Relaxed surfaces of Ba7Ga2Bi (Cmc21)

Miller indices refer to the conventional cell with roughly a = 11.8 Å, b = 21.2 Å, c = 7.4 Å. A slab's termination, or an adsorbate's site, needn't be the most stable one. Unless it was free, the lattice is the bulk crystal's, which may come from another functional.

A (001) slab (14 Ba, 2 Bi and 4 Ga atoms, net moment 0.6 μB), relaxed in RPBE with the first 4 atoms held:
20
Lattice="12.1063 0 0 6.0532 10.8761 0 0 0 23.1749" pbc="T T F"
Ba 12.106 7.393 11.426
Ba 3.637 4.832 11.749
Ba 8.47 4.832 11.749
Ba 6.053 0.916 11.939
Ba 9.877 6.076 7.914
Ba 14.335 6.076 7.914
Ba 12.106 9.857 8.128
Bi 12.106 4.043 9.943
Ba 2.266 1.117 9.992
Ba 9.841 1.117 9.992
Ba 6.053 7.909 10.025
Ga 9.429 8.707 10.019
Ga 14.784 8.707 10.019
Ga 3.279 1.908 13.347
Ga 8.827 1.908 13.347
Ba 8.469 9.378 13.357
Ba 15.744 9.378 13.357
Ba 12.106 2.79 13.509
Bi 6.053 6.713 13.609
Ba 6.053 3.447 15.114

A (001) slab (14 Ba, 2 Bi and 4 Ga atoms, net moment 0.7 μB), relaxed in RPBE with the first 12 atoms held:
20
Lattice="12.1063 0 0 6.0532 10.8761 0 0 0 23.1749" pbc="T T F"
Ba 9.877 6.076 6.664
Ba 14.335 6.076 6.664
Ba 12.106 9.857 6.878
Ba 2.266 1.117 8.742
Ba 9.841 1.117 8.742
Bi 12.106 4.043 8.693
Ba 6.053 7.909 8.775
Ga 9.429 8.707 8.769
Ga 14.784 8.707 8.769
Ba 12.106 7.393 10.176
Ba 3.637 4.832 10.499
Ba 8.47 4.832 10.499
Ba 6.053 0.69 10.723
Ga 3.291 1.881 12.065
Ga 8.815 1.881 12.065
Ba 8.46 9.357 12.12
Ba 15.752 9.357 12.12
Ba 12.106 2.767 12.246
Bi 6.053 6.69 12.361
Ba 6.053 3.39 13.821

A (001) slab with N added as an adsorbate (14 Ba, 2 Bi, 4 Ga and 1 N atoms, net moment 1.5 μB), relaxed in RPBE with the first 11 atoms held:
21
Lattice="12.1063 0 0 6.0532 10.8761 0 0 0 23.1749" pbc="T T F"
Ba 6.053 3.447 6.811
Bi 6.053 6.713 8.316
Ba 12.106 2.79 8.416
Ga 3.279 1.908 8.578
Ga 8.827 1.908 8.578
Ba 8.469 9.378 8.568
Ba 15.744 9.378 8.568
Ba 6.053 0.916 9.986
Ba 3.637 4.832 10.176
Ba 8.47 4.832 10.176
Ba 12.106 7.393 10.499
Ga 9.327 8.783 11.721
Ga 14.892 8.769 11.719
Bi 12.095 4.003 11.783
Ba 2.268 1.148 11.922
Ba 9.833 1.139 11.924
Ba 6.057 7.917 11.895
Ba 12.099 9.64 14.039
Ba 10.078 6.141 14.112
Ba 14.125 6.14 14.108
N 12.102 7.302 14.385
